Relaxed point defects in Bi10Mo3O24 (C2)

Each is one defect in a periodic cell, named by the atoms that it adds and removes. Nearby atoms may have rearranged, and its site needn't be the most stable one. Unless it was free, the lattice is the bulk crystal's, which may come from another functional.

Zr in place of one Bi atom (Bi19Mo6O48Zr, atomic moments summing to 0.9 μB), relaxed in HSE06:
74
Lattice="-0.8753 5.6584 8.6854 -0.8753 -5.6584 8.6854 11.8669 2.8292 -0.0284" pbc="T T T"
O 2.833 0.806 0.753
O 9.934 2.136 1.789
O 4.984 1.502 2.824
Bi 0.586 0.13 2.95
O 7.386 0.501 3.053
Bi 9.599 0.092 3.576
O 2.125 -1.309 3.703
O 2.042 1.655 3.704
Bi 6.738 2.399 3.99
O 11.326 1.467 4.359
O -0.352 1.383 4.514
Bi 4.173 -0.454 4.871
Bi 1.27 -2.754 5.116
O 8.749 1.478 5.056
Zr 1.166 2.995 5.091
O 8.836 4.338 5.096
O 3.491 -2.429 5.617
O 5.925 1.333 5.666
O 3.297 3.208 5.699
O 5.903 -1.436 5.941
Bi 10.359 2.837 5.855
O 5.799 4.231 6.037
Bi 7.571 -0.115 6.522
Bi 7.606 5.486 6.509
O 1.01 -0.761 6.834
O 0.453 2.194 7.009
Bi 4.778 -3.184 7.08
Bi 4.721 2.664 7.148
O 3.404 0.559 7.207
O -0.272 -3.808 7.436
O 9.972 6.482 7.658
O 8.371 3.604 7.937
O 8.465 -2.097 7.965
O 9.72 1.044 8.007
Mo 2.179 -0.368 8.091
Mo 2.126 5.337 8.067
Mo -0.456 2.948 8.363
O 3.148 -1.743 8.646
O 3.326 3.998 8.623
Mo -0.84 -2.749 8.708
O 6.97 6.886 8.685
O 6.871 1.273 8.772
O 0.562 4.169 9.158
Mo 7.85 -3.034 9.314
O 0.475 -1.717 9.307
Mo 7.813 2.653 9.319
O 1.795 0.703 9.439
O -0.933 1.836 9.583
O 10.487 -0.814 10.08
O 6.618 3.672 10.124
O 6.652 -2.058 10.168
Bi 5.06 5.56 10.327
Bi 5.074 -0.148 10.396
O 8.967 2.241 10.573
Bi 2.467 2.801 10.84
Bi 2.401 -2.917 10.922
O 4.147 1.549 11.414
Bi -0.235 0.089 11.499
O 4.067 4.256 11.724
O 4.051 -1.427 11.788
O 6.502 0.442 11.791
O 1.206 1.576 12.21
Bi 8.774 0.081 12.267
O 1.214 -1.307 12.432
Bi 5.935 2.388 12.667
O 10.5 4.071 12.951
O 10.537 1.277 13.114
Bi 3.123 -0.458 13.596
O 7.885 1.501 13.695
O 7.954 4.403 13.812
O 5.059 1.316 14.31
Bi 9.51 2.885 14.51
O 0.296 -0.843 15.279
O 2.608 0.634 15.771

Zr in place of one Bi atom (Bi19Mo6O48Zr, charge -1), loosely relaxed in HSE06:
74
Lattice="-0.8753 5.6584 8.6854 -0.8753 -5.6584 8.6854 11.8669 2.8292 -0.0284" pbc="T T T"
O 2.921 0.778 0.805
O 9.93 2.137 1.781
O 4.985 1.515 2.84
Bi 0.61 0.151 2.965
O 7.397 0.527 3.002
Bi 9.599 0.099 3.556
O 2.116 -1.281 3.727
O 2.039 1.674 3.737
Bi 6.73 2.403 3.996
O 11.326 1.477 4.348
O -0.369 1.386 4.505
Bi 4.206 -0.446 4.897
O 8.762 1.481 5.039
Bi 1.286 -2.749 5.099
Zr 1.165 3.043 5.125
O 8.833 4.343 5.096
O 3.49 -2.432 5.636
O 5.962 1.278 5.628
O 3.303 3.205 5.716
Bi 10.366 2.841 5.844
O 5.937 -1.458 5.879
O 5.803 4.215 6.049
Bi 7.554 -0.117 6.487
Bi 7.604 5.484 6.513
O 0.992 -0.772 6.835
O 0.426 2.181 7.016
Bi 4.739 -3.26 7.107
O 3.414 0.501 7.211
Bi 4.67 2.709 7.229
O -0.25 -3.814 7.469
O 9.922 6.448 7.636
O 8.376 3.612 7.936
O 8.483 -2.111 7.958
O 9.735 1.057 7.994
Mo 2.166 -0.394 8.097
Mo 2.062 5.293 8.128
Mo -0.502 2.919 8.373
O 3.367 3.892 8.642
Mo -0.835 -2.734 8.714
O 3.123 -1.778 8.662
O 6.965 6.884 8.668
O 6.887 1.274 8.772
O 0.528 4.178 9.09
Mo 7.851 -3.038 9.301
O 0.473 -1.692 9.313
Mo 7.813 2.661 9.318
O 1.798 0.71 9.429
O 10.891 4.696 9.634
O 6.653 -2.049 10.139
O 10.481 -0.782 10.092
O 6.613 3.68 10.115
Bi 5.026 5.584 10.301
Bi 5.061 -0.149 10.4
O 8.965 2.249 10.572
Bi 2.496 2.842 10.78
Bi 2.402 -2.895 10.954
O 4.154 1.586 11.368
Bi -0.221 0.125 11.484
O 4.067 4.278 11.709
O 4.059 -1.425 11.786
O 6.492 0.449 11.788
O 1.206 1.602 12.186
Bi 8.767 0.087 12.27
O 1.199 -1.298 12.425
Bi 5.926 2.407 12.671
O 10.497 4.068 12.949
O 10.503 1.276 13.128
Bi 3.116 -0.443 13.678
O 7.874 1.513 13.693
O 7.953 4.405 13.785
O 5.049 1.309 14.294
Bi 9.515 2.874 14.499
O 0.346 -0.857 15.223
O 2.73 0.555 15.783

Cl in place of one O atom (Bi20ClMo6O47, charge +1), loosely relaxed in r2SCAN:
74
Lattice="-0.8753 5.6584 8.6854 -0.8753 -5.6584 8.6854 11.8669 2.8292 -0.0284" pbc="T T T"
O 2.47 0.814 0.674
O 9.93 2.173 1.963
Bi 0.604 -0.033 2.848
O 5.07 1.423 2.763
O 7.452 0.411 3.072
O 2.249 -1.436 3.596
O 2.168 1.42 3.666
Bi 6.95 2.422 3.89
O -0.375 -1.53 4.325
O -0.416 1.222 4.343
Bi 4.142 -0.446 4.64
O 8.823 1.46 4.971
Bi 1.338 -2.863 5.081
O 8.913 4.339 5.111
Bi 1.313 2.862 5.187
O 3.601 -2.408 5.542
O 6.071 1.504 5.65
O 3.622 3.354 5.624
O 6.066 4.427 5.689
O 6.002 -1.346 5.79
Bi 10.406 2.873 5.831
Bi 7.666 -0.083 6.442
Bi 7.731 5.643 6.458
O 1.094 -0.619 6.7
Bi 4.993 -2.907 7.011
Bi 5.166 2.972 6.978
O -0.489 -3.763 7.283
O -0.463 1.947 7.273
Cl 3.635 0.71 7.46
O 8.454 3.523 7.921
O 8.548 -2.024 7.952
Mo 2.233 5.471 8.031
O 9.532 0.997 8.11
O 9.636 6.793 8.157
Mo 1.709 -0.646 8.338
Mo 10.851 -0.021 8.635
O 3.23 4.123 8.638
O 3.022 -1.758 8.714
Mo -0.877 2.922 8.689
O 6.946 6.913 8.714
O 6.875 1.211 8.784
O 0.363 -1.727 9.215
O 0.505 3.921 9.172
Mo 7.984 -3.065 9.289
Mo 7.906 2.567 9.311
O 1.488 0.706 9.446
O 10.424 -0.97 10.029
O 6.765 -2.045 10.101
O 6.736 3.627 10.148
O 10.544 4.785 10.069
Bi 5.201 -0.165 10.275
Bi 5.233 5.516 10.257
O 9.067 2.149 10.592
Bi 2.468 2.732 10.789
Bi 2.471 -3.032 10.937
O 4.161 1.441 11.407
Bi -0.315 0 11.531
O 4.125 4.186 11.61
O 4.077 -1.469 11.662
O 6.559 0.425 11.747
Bi 8.845 0.007 12.201
O 1.261 1.478 12.196
Bi 8.858 5.672 12.192
O 1.321 -1.401 12.349
Bi 5.992 2.409 12.58
O -1.309 -1.541 13.05
O -1.284 1.208 13.05
Bi 3.22 -0.372 13.319
O 7.91 1.448 13.675
O 8.037 4.336 13.793
O 5.172 1.447 14.356
Bi 9.524 2.825 14.534
O 0.278 -0.586 15.363
O 2.603 0.845 15.957

Cl in place of one O atom (Bi20ClMo6O47, charge -1, atomic moments summing to 1.8 μB), loosely relaxed in r2SCAN:
74
Lattice="-0.8753 5.6584 8.6854 -0.8753 -5.6584 8.6854 11.8669 2.8292 -0.0284" pbc="T T T"
O 2.499 0.776 0.69
O 9.883 2.189 1.986
O 5.08 1.485 2.656
Bi 0.61 0.008 2.845
O 7.419 0.396 3.08
O 2.145 1.453 3.608
O 2.187 -1.405 3.661
Bi 6.947 2.412 3.881
O 11.423 1.29 4.298
O -0.41 1.203 4.372
Bi 4.079 -0.465 4.646
O 8.796 1.438 4.989
O 8.925 4.348 5.137
Bi 1.279 -2.767 5.191
Bi 1.307 2.833 5.163
O 3.573 -2.406 5.563
O 6.05 1.522 5.636
O 3.614 3.386 5.642
O 6.067 4.422 5.681
O 5.956 -1.328 5.862
Bi 10.479 2.818 5.877
Bi 7.726 5.645 6.441
Bi 7.656 -0.071 6.462
O 0.971 -0.69 6.652
Bi 5.155 2.972 6.983
Bi 4.929 -2.881 7.072
O -0.53 -3.782 7.281
O -0.473 1.939 7.292
Cl 3.596 0.752 7.436
O 8.578 -1.983 7.989
O 8.433 3.552 7.951
Mo 2.221 5.433 8.03
O 9.465 1.016 8.133
O 9.64 6.81 8.176
Mo 1.781 -0.626 8.327
Mo 10.825 -0.015 8.648
O 3.219 4.08 8.618
O 3.118 -1.884 8.687
O 6.832 1.207 8.747
Mo 10.981 5.748 8.671
O 6.944 6.948 8.711
O 0.315 -1.752 9.142
O 0.503 3.905 9.187
Mo 7.967 -3.035 9.3
Mo 7.901 2.534 9.304
O 1.494 0.664 9.687
O 6.738 -2.008 10.087
O 10.475 -0.914 10.133
O 10.52 4.797 10.082
Bi 5.151 -0.152 10.247
O 6.726 3.58 10.157
Bi 5.192 5.489 10.276
O 9.044 2.13 10.6
Bi 2.476 -2.952 10.819
Bi 2.371 2.586 10.759
O 4.123 1.432 11.411
Bi -0.237 0.036 11.472
O 4.115 4.199 11.632
O 4.073 -1.454 11.664
O 6.534 0.443 11.713
Bi 8.857 -0.011 12.215
Bi 8.841 5.645 12.212
O 1.236 1.499 12.286
O 1.312 -1.366 12.374
Bi 5.974 2.403 12.598
O 10.543 1.241 13.044
O 10.552 4.042 13.01
Bi 3.206 -0.35 13.319
O 7.884 1.458 13.666
O 8.006 4.325 13.811
O 5.147 1.453 14.363
Bi 9.545 2.834 14.521
O 0.227 -0.618 15.391
O 2.577 0.798 15.927

Cl in place of one O atom (Bi20ClMo6O47, atomic moments summing to 0.9 μB), loosely relaxed in r2SCAN:
74
Lattice="-0.8753 5.6584 8.6854 -0.8753 -5.6584 8.6854 11.8669 2.8292 -0.0284" pbc="T T T"
O 2.473 0.796 0.68
O 9.915 2.179 1.961
O 5.084 1.462 2.676
Bi 0.618 -0.005 2.842
O 7.441 0.407 3.069
O 2.23 -1.43 3.609
O 2.155 1.434 3.629
Bi 6.946 2.42 3.871
O -0.401 -1.537 4.324
O -0.419 1.214 4.35
Bi 4.117 -0.452 4.636
O 8.813 1.46 4.971
Bi 1.316 -2.825 5.128
O 8.925 4.344 5.129
Bi 1.322 2.843 5.162
O 3.596 -2.407 5.535
O 6.061 1.52 5.63
O 3.619 3.375 5.638
O 6.07 4.43 5.681
O 5.977 -1.327 5.828
Bi 10.427 2.85 5.84
Bi 7.665 -0.074 6.45
Bi 7.727 5.654 6.453
O 1.097 -0.714 6.657
Bi 5.17 2.977 6.974
Bi 4.941 -2.877 7.053
O -0.483 -3.752 7.272
O -0.435 1.912 7.302
Cl 3.653 0.714 7.446
O 8.451 3.535 7.928
O 8.572 -2.013 7.953
Mo 2.226 5.459 8.03
O 9.507 0.998 8.106
O 9.65 6.786 8.151
Mo 1.762 -0.602 8.306
Mo 10.859 -0.005 8.637
O 3.23 4.115 8.632
O 3.081 -1.86 8.7
Mo -0.873 2.907 8.695
O 6.95 6.931 8.713
O 6.862 1.212 8.763
O 0.335 -1.717 9.174
O 0.51 3.897 9.192
Mo 7.981 -3.047 9.286
Mo 7.915 2.55 9.305
O 1.582 0.636 9.598
O 6.764 -2.015 10.083
O 10.461 -0.932 10.072
O 10.533 4.78 10.075
O 6.751 3.605 10.157
Bi 5.171 -0.151 10.265
Bi 5.224 5.502 10.253
O 9.072 2.129 10.587
Bi 2.487 -2.969 10.845
Bi 2.43 2.678 10.791
O 4.149 1.442 11.429
Bi -0.28 0.006 11.512
O 4.121 4.197 11.613
O 4.079 -1.457 11.665
O 6.55 0.434 11.736
Bi 8.853 0.001 12.203
O 1.255 1.485 12.233
Bi 8.857 5.664 12.197
O 1.321 -1.377 12.367
Bi 5.981 2.404 12.599
O -1.307 -1.56 13.047
O -1.296 1.205 13.039
Bi 3.212 -0.353 13.319
O 7.908 1.453 13.673
O 8.033 4.341 13.804
O 5.165 1.457 14.372
Bi 9.539 2.835 14.53
O 0.248 -0.607 15.383
O 2.582 0.833 15.937

Cl in place of one O atom (Bi20ClMo6O47, charge -3), loosely relaxed in r2SCAN:
74
Lattice="-0.8753 5.6584 8.6854 -0.8753 -5.6584 8.6854 11.8669 2.8292 -0.0284" pbc="T T T"
O 2.431 0.77 0.598
Mo 8.761 2.595 0.741
O 10.096 2.24 1.871
O 7.762 1.139 2.507
Bi 0.665 0.082 2.855
O 5.202 1.235 3.297
Bi 9.686 0.141 3.508
O 2.186 -1.482 3.593
O 2.348 1.115 3.831
Bi 6.916 2.505 4.093
O -0.432 -1.443 4.312
O -0.389 1.285 4.416
Bi 4.069 -0.386 4.655
O 8.807 1.445 5.038
Bi 1.323 -2.811 5.122
O 8.934 4.343 5.189
O 3.552 -2.499 5.523
O 3.659 3.217 5.637
Bi 1.659 2.02 5.662
O 6.152 1.354 5.852
Bi 10.478 2.842 5.87
O 5.997 4.253 5.922
O 5.984 -1.442 6.134
O 1.224 -0.184 6.418
Bi 7.659 5.589 6.543
Bi 7.682 -0.173 6.572
O 0.756 4.817 6.869
Bi 4.818 -3.004 7.103
O 3.273 1.024 7.155
Bi 4.899 2.56 7.192
O -0.559 -3.782 7.293
O -0.449 1.874 7.433
Mo 2.041 5.329 7.947
O 8.346 3.547 7.999
O 9.625 6.766 8.038
O 8.501 -2.024 8.136
Mo 2.055 -0.245 8.164
O 9.687 1.168 8.247
O 3.366 -1.632 8.549
O 3.079 3.996 8.531
O 6.88 7.014 8.557
Mo -0.783 -2.705 8.663
O 0.659 -1.643 8.722
O 6.981 0.994 8.71
Mo 10.914 5.764 8.714
Mo 7.875 2.445 9.307
O 1.543 0.813 9.445
O 0.394 3.884 9.403
O 6.552 3.291 10.102
O 10.282 4.832 10.086
O 6.743 -1.947 10.219
O 10.787 -0.607 10.224
Bi 5.154 -0.119 10.218
Bi 5.205 5.805 10.215
Bi 3.092 -3.239 10.33
O 8.988 2.215 10.685
Bi 2.438 2.728 10.879
Bi -0.622 0.162 11.488
O 4.08 1.366 11.537
O 4.296 -1.546 11.618
O 4.009 4.22 11.637
O 6.566 0.51 11.657
Cl 1.195 -1.602 12.143
O 1.101 1.512 12.219
Bi 8.873 0.044 12.263
Bi 5.895 2.376 12.611
O 10.289 1.555 12.987
O 10.455 4.202 13.053
Bi 3.468 -0.472 13.446
O 7.821 4.303 13.63
O 7.753 1.4 13.755
O 5.051 1.269 14.312
Bi 9.382 2.855 14.499
O 2.254 0.624 15.583

Cl in place of one O atom (Bi20ClMo6O47, charge -2, atomic moments summing to 0.9 μB), loosely relaxed in r2SCAN:
74
Lattice="-0.8753 5.6584 8.6854 -0.8753 -5.6584 8.6854 11.8669 2.8292 -0.0284" pbc="T T T"
O 2.458 0.754 0.624
O 10.072 2.259 1.87
O 7.742 1.134 2.513
Bi 0.658 0.065 2.86
O 5.164 1.242 3.275
Bi 9.68 0.137 3.505
O 2.181 -1.487 3.594
O 2.331 1.1 3.862
Bi 6.917 2.505 4.092
O 11.423 1.399 4.281
O -0.386 1.303 4.42
Bi 4.063 -0.398 4.654
O 8.79 1.439 5.039
Bi 1.32 -2.821 5.118
O 8.915 4.336 5.171
O 3.554 -2.523 5.504
Bi 1.618 2.07 5.628
O 3.646 3.209 5.636
O 6.133 1.35 5.838
Bi 10.453 2.848 5.857
O 5.98 4.26 5.93
O 5.986 -1.458 6.095
O 1.202 -0.203 6.419
Bi 7.667 5.59 6.547
Bi 7.67 -0.177 6.559
O 0.806 4.81 6.87
Bi 4.835 -3.021 7.07
O 3.264 1.029 7.211
Bi 4.922 2.595 7.173
O -0.54 -3.795 7.319
O -0.435 1.859 7.435
O 8.347 3.547 7.999
Mo 2.073 5.329 7.964
O 9.636 6.753 8.034
O 8.486 -2.04 8.119
Mo 2.073 -0.225 8.114
O 9.689 1.143 8.202
O 3.359 -1.54 8.507
O 3.11 3.998 8.549
O 6.882 6.995 8.557
Mo -0.788 -2.694 8.657
O 0.661 -1.652 8.742
O 6.985 1.011 8.719
Mo 10.924 5.754 8.714
Mo 7.871 2.46 9.317
Mo 7.869 -3.062 9.417
O 1.569 0.799 9.435
O 0.398 3.881 9.396
O 6.572 3.315 10.14
O 10.29 4.831 10.092
O 6.711 -1.946 10.194
O 10.794 -0.624 10.191
Bi 5.184 -0.112 10.248
Bi 5.207 5.796 10.21
Bi 3.091 -3.237 10.378
O 9.018 2.191 10.655
Bi 2.442 2.725 10.883
Bi -0.618 0.171 11.496
O 4.091 1.372 11.529
O 4.289 -1.542 11.62
O 4.012 4.217 11.646
O 6.573 0.504 11.693
Cl 1.17 -1.626 12.169
O 1.11 1.5 12.224
Bi 8.87 0.054 12.265
Bi 5.899 2.396 12.623
O 10.289 1.562 12.998
O 10.45 4.215 13.054
Bi 3.449 -0.469 13.445
O 7.821 4.302 13.631
O 7.756 1.408 13.767
O 5.041 1.266 14.314
Bi 9.379 2.858 14.508
O 2.291 0.628 15.608

Cl in place of one O atom (Bi20ClMo6O47, charge +1), loosely relaxed in HSE06:
74
Lattice="-0.8753 5.6584 8.6854 -0.8753 -5.6584 8.6854 11.8669 2.8292 -0.0284" pbc="T T T"
O 2.503 0.798 0.673
O 9.914 2.165 1.932
O 5.075 1.418 2.754
Bi 0.602 -0.023 2.861
O 7.447 0.408 3.075
O 2.246 -1.429 3.601
O 2.154 1.44 3.656
Bi 6.938 2.394 3.883
O -0.375 -1.514 4.32
O -0.423 1.228 4.339
Bi 4.148 -0.471 4.662
O 8.822 1.47 4.968
Bi 1.334 -2.848 5.062
O 8.921 4.365 5.119
Bi 1.313 2.88 5.171
O 3.597 -2.403 5.555
O 6.079 1.503 5.641
O 3.627 3.352 5.626
O 6.055 4.425 5.707
O 5.993 -1.341 5.805
Bi 10.396 2.897 5.818
Bi 7.668 -0.096 6.439
Bi 7.725 5.642 6.452
O 1.102 -0.63 6.743
Bi 4.993 -2.922 6.999
Bi 5.168 2.947 6.967
O -0.467 -3.762 7.303
O -0.46 1.943 7.292
Cl 3.639 0.696 7.449
O 8.425 3.515 7.93
O 8.521 -2.035 7.953
Mo 2.253 5.471 8.035
O 9.565 0.981 8.083
O 9.649 6.779 8.139
Mo 1.718 -0.648 8.365
Mo 10.871 -0.01 8.627
O 3.229 4.133 8.645
O 3.021 -1.753 8.709
Mo 10.984 5.745 8.659
O 6.944 6.933 8.709
O 6.885 1.228 8.783
O 0.374 -1.718 9.206
O 0.484 3.895 9.192
Mo 7.967 -3.061 9.284
Mo 7.895 2.572 9.314
O 1.514 0.698 9.446
O 10.442 -0.946 10.006
O 10.525 4.783 10.046
O 6.767 -2.048 10.095
O 6.742 3.617 10.156
Bi 5.191 -0.168 10.285
Bi 5.229 5.494 10.279
O 9.058 2.136 10.564
Bi 2.466 2.732 10.793
Bi 2.478 -3.052 10.943
O 4.166 1.446 11.4
Bi -0.313 0.015 11.54
O 4.12 4.186 11.626
O 4.074 -1.467 11.661
O 6.552 0.422 11.745
Bi 8.843 0.029 12.212
O 1.247 1.5 12.186
Bi 8.853 5.697 12.204
O 1.317 -1.396 12.351
Bi 5.978 2.382 12.567
O -1.311 -1.525 13.048
O -1.287 1.213 13.046
Bi 3.225 -0.403 13.322
O 7.908 1.449 13.676
O 8.047 4.356 13.8
O 5.172 1.452 14.344
Bi 9.519 2.839 14.521
O 0.298 -0.598 15.393
O 2.61 0.83 15.961

Cl in place of one O atom (Bi20ClMo6O47, atomic moments summing to 0.9 μB), loosely relaxed in HSE06:
74
Lattice="-0.8753 5.6584 8.6854 -0.8753 -5.6584 8.6854 11.8669 2.8292 -0.0284" pbc="T T T"
O 2.516 0.783 0.678
O 9.895 2.172 1.927
O 5.096 1.465 2.655
Bi 0.624 0.007 2.851
O 7.434 0.401 3.077
O 2.224 -1.418 3.623
O 2.139 1.457 3.619
Bi 6.937 2.393 3.862
O -0.404 -1.515 4.321
O -0.426 1.22 4.342
Bi 4.124 -0.477 4.646
O 8.811 1.47 4.964
Bi 1.308 -2.804 5.109
Bi 1.322 2.866 5.139
O 8.936 4.377 5.134
O 3.588 -2.399 5.549
O 6.067 1.517 5.619
O 3.626 3.372 5.638
O 6.062 4.432 5.696
O 5.963 -1.319 5.845
Bi 10.415 2.875 5.82
Bi 7.665 -0.087 6.445
Bi 7.722 5.659 6.446
O 1.099 -0.73 6.695
Bi 4.94 -2.892 7.045
Bi 5.178 2.959 6.958
O -0.466 -3.755 7.305
O -0.426 1.902 7.324
Cl 3.646 0.697 7.439
O 8.534 -2.03 7.949
O 8.425 3.524 7.941
Mo 2.248 5.459 8.032
O 9.547 0.986 8.084
O 9.666 6.762 8.127
Mo 1.779 -0.602 8.32
Mo 10.881 0.011 8.635
O 3.229 4.122 8.633
O 3.085 -1.86 8.721
Mo -0.875 2.898 8.693
O 6.946 6.946 8.708
O 6.874 1.226 8.762
O 0.35 -1.72 9.187
O 0.49 3.872 9.209
Mo 7.958 -3.043 9.28
Mo 7.904 2.554 9.308
O 1.618 0.615 9.623
O 10.471 -0.923 10.033
O 6.757 -2.02 10.074
O 10.521 4.778 10.054
O 6.757 3.593 10.164
Bi 5.16 -0.154 10.274
Bi 5.22 5.481 10.275
O 9.062 2.117 10.56
Bi 2.498 -2.98 10.84
Bi 2.42 2.66 10.787
O 4.15 1.446 11.421
Bi -0.273 0.023 11.519
O 4.116 4.199 11.626
O 4.075 -1.454 11.663
O 6.537 0.433 11.735
Bi 8.85 0.027 12.214
O 1.241 1.507 12.228
Bi 8.856 5.687 12.212
O 1.317 -1.36 12.375
Bi 5.964 2.38 12.586
O -1.313 -1.544 13.049
O -1.302 1.21 13.038
Bi 3.219 -0.385 13.324
O 7.903 1.457 13.672
O 8.041 4.36 13.81
O 5.164 1.467 14.363
Bi 9.535 2.849 14.519
O 0.268 -0.612 15.414
O 2.593 0.817 15.936

Cl in place of one O atom (Bi20ClMo6O47, charge -1, atomic moments summing to 1.8 μB), loosely relaxed in HSE06:
74
Lattice="-0.8753 5.6584 8.6854 -0.8753 -5.6584 8.6854 11.8669 2.8292 -0.0284" pbc="T T T"
O 2.546 0.777 0.684
O 9.852 2.16 1.931
O 5.096 1.503 2.619
Bi 0.637 0.019 2.866
O 7.419 0.4 3.072
O 2.114 1.501 3.592
O 2.167 -1.332 3.729
Bi 6.97 2.38 3.871
O 11.413 1.31 4.307
O -0.405 1.206 4.375
Bi 4.096 -0.466 4.662
O 8.791 1.438 4.979
Bi 1.312 2.866 5.141
Bi 1.28 -2.7 5.209
O 8.949 4.387 5.156
O 3.562 -2.369 5.599
O 6.065 1.524 5.622
O 3.638 3.388 5.628
O 6.066 4.434 5.678
O 5.935 -1.299 5.914
Bi 10.492 2.828 5.863
Bi 7.721 5.665 6.426
Bi 7.662 -0.087 6.463
O 0.939 -0.805 6.681
Bi 5.183 2.97 6.952
Bi 4.935 -2.89 7.068
O -0.467 -3.779 7.331
O -0.431 1.884 7.33
Cl 3.543 0.784 7.442
O 8.497 -2.055 7.95
O 8.408 3.543 7.978
Mo 2.249 5.449 8.025
O 9.554 0.994 8.09
O 9.655 6.747 8.132
Mo 1.792 -0.617 8.344
O 3.214 4.096 8.605
O 3.114 -1.873 8.704
Mo 10.882 0.004 8.656
O 6.854 1.219 8.746
Mo 10.979 5.714 8.666
O 6.926 6.92 8.703
O 0.476 3.861 9.212
Mo 7.922 -3.062 9.281
O 0.349 -1.758 9.264
Mo 7.878 2.548 9.319
O 1.523 0.666 9.721
O 10.432 -0.934 10.047
O 6.708 -2.043 10.069
O 10.506 4.773 10.061
Bi 5.159 -0.167 10.238
O 6.719 3.572 10.183
Bi 5.178 5.472 10.296
O 9.031 2.108 10.565
Bi 2.358 2.532 10.718
Bi 2.504 -2.945 10.802
O 4.132 1.438 11.356
Bi -0.221 0.074 11.48
O 4.056 -1.434 11.645
O 6.513 0.431 11.718
O 4.143 4.221 11.684
Bi 8.853 0.006 12.238
O 1.216 1.55 12.247
Bi 8.847 5.656 12.227
O 1.296 -1.317 12.406
Bi 5.944 2.378 12.567
O 10.52 4.042 13.003
O 10.518 1.23 13.078
Bi 3.208 -0.375 13.318
O 7.877 1.467 13.654
O 7.997 4.339 13.809
O 5.139 1.471 14.344
Bi 9.541 2.842 14.496
O 0.243 -0.613 15.43
O 2.593 0.793 15.912

Ti in place of one Bi atom (Bi19Mo6O48Ti, charge +1), loosely relaxed in r2SCAN:
74
Lattice="-0.8753 5.6584 8.6854 -0.8753 -5.6584 8.6854 11.8669 2.8292 -0.0284" pbc="T T T"
O 2.875 0.476 0.698
O 9.865 2.252 2.053
Bi 0.497 -0.001 2.811
O 4.982 1.476 2.782
O 7.337 0.46 3.142
O 2.052 1.51 3.442
O 2.156 -1.464 3.613
Bi 9.638 0.037 3.606
Bi 6.754 2.382 3.987
O 11.415 4.034 4.345
O 11.376 1.294 4.373
Bi 4.091 -0.55 4.718
Bi 1.251 -2.847 5.099
O 8.684 1.462 5.083
Bi 1.233 2.811 5.051
O 8.827 4.326 5.191
O 3.595 -2.563 5.494
O 3.729 3.326 5.451
O 5.845 1.499 5.761
O 5.936 -1.405 5.884
Bi 10.35 2.864 5.91
O 1.43 -0.356 6.528
Bi 7.609 -0.041 6.571
Bi 7.671 5.458 6.735
Ti 4.748 2.767 6.758
O 5.987 4.073 6.856
Bi 4.951 -3.044 7.017
O -0.503 1.963 7.201
O -0.416 -3.79 7.276
O 3.671 1.14 7.504
Mo 2.407 5.23 7.913
Mo 2.362 0.003 7.98
O 8.457 -2.01 8.06
O 9.489 0.962 8.063
O 8.666 3.662 8.051
O 9.697 6.815 8.241
O 3.454 3.787 8.266
O 3.257 -1.43 8.526
Mo 10.911 0.027 8.612
O 6.798 1.439 8.736
Mo -0.825 2.9 8.668
O 6.953 6.861 8.79
O 0.348 -1.699 9.043
O 0.629 3.838 9.067
O 1.542 0.822 9.324
Mo 7.905 2.689 9.341
Mo 7.898 -3.05 9.381
O 10.582 -0.913 10.083
O 10.634 4.808 10.097
O 6.619 -2.086 10.169
O 6.827 3.789 10.228
Bi 5.168 -0.115 10.254
Bi 5.143 5.53 10.302
O 9.014 2.123 10.615
Bi 2.428 -2.982 10.76
Bi 2.396 2.736 10.783
Bi -0.414 -0.004 11.398
O 4.002 1.357 11.459
O 4.009 -1.406 11.593
O 4.054 4.2 11.64
O 6.518 0.429 11.759
O 1.299 -1.394 12.202
Bi 8.781 -0.014 12.242
O 1.244 1.41 12.2
Bi 6.07 2.34 12.731
O -1.304 -1.575 12.987
O 10.532 4.026 12.968
Bi 2.961 -0.167 13.051
O 7.944 1.503 13.662
O 8.022 4.38 13.93
O 5.176 1.257 14.382
Bi 9.551 2.858 14.554
O 0.341 -0.668 15.302
O 2.673 0.672 15.805

Ti in place of one Bi atom (Bi19Mo6O48Ti, charge -1, atomic moments summing to 1.8 μB), loosely relaxed in r2SCAN:
74
Lattice="-0.8753 5.6584 8.6854 -0.8753 -5.6584 8.6854 11.8669 2.8292 -0.0284" pbc="T T T"
O 3.149 0.447 0.793
O 9.809 2.33 2.033
Bi 0.53 0.005 2.834
O 4.928 1.508 2.959
O 7.323 0.51 3.152
O 2.051 1.466 3.501
Bi 9.583 0.046 3.592
O 2.117 -1.412 3.657
Bi 6.73 2.438 4.105
O 11.333 1.321 4.343
O 11.362 4.04 4.294
Bi 3.999 -0.511 4.83
Bi 1.24 -2.799 5.144
O 8.694 1.451 5.108
Bi 1.207 2.841 5.071
O 8.804 4.326 5.131
O 3.544 -2.559 5.53
O 3.562 3.086 5.453
O 5.895 1.447 5.844
Bi 10.342 2.855 5.85
O 5.879 -1.418 5.982
O 5.824 4.162 6.051
O 1.465 -0.49 6.4
Bi 7.541 -0.09 6.585
Bi 7.517 5.463 6.556
Ti 4.542 2.545 6.844
Bi 4.789 -3.066 7.137
O -0.422 -3.747 7.289
O -0.457 1.87 7.285
O 3.58 1.011 7.401
O 8.486 -1.992 8.05
Mo 2.194 -0.19 8.021
O 8.456 3.666 8.025
Mo 2.411 5.111 7.992
O 9.585 1.054 8.107
O 3.702 3.693 8.188
O 9.862 6.872 8.208
O 3.357 -1.58 8.479
Mo -0.817 -2.65 8.604
O 6.718 1.415 8.719
Mo -0.707 2.94 8.665
O 6.991 6.878 8.742
O 0.55 -1.509 8.789
O 0.815 3.847 8.977
Mo 7.844 -3.004 9.359
Mo 7.776 2.698 9.353
O 1.756 0.786 9.502
O 6.532 -2.035 10.071
O 10.834 -0.666 10.112
O 10.732 4.939 10.136
O 6.654 3.764 10.218
Bi 5.036 -0.108 10.29
Bi 5.014 5.599 10.404
O 8.912 2.189 10.62
Bi 2.404 2.652 10.841
Bi 2.428 -2.924 10.872
Bi -0.323 0.03 11.486
O 4.082 1.454 11.551
O 4.062 -1.435 11.704
O 6.499 0.468 11.712
O 4.054 4.243 11.766
Bi 8.735 0.05 12.217
O 1.174 1.491 12.232
O 1.243 -1.434 12.27
Bi 5.917 2.385 12.682
O 10.476 1.31 13
O 10.475 4.039 12.975
Bi 3.273 -0.403 13.561
O 7.862 1.461 13.703
O 7.95 4.366 13.882
O 5.076 1.27 14.321
Bi 9.481 2.84 14.528
O 0.452 -0.688 15.252
O 2.812 0.54 15.806
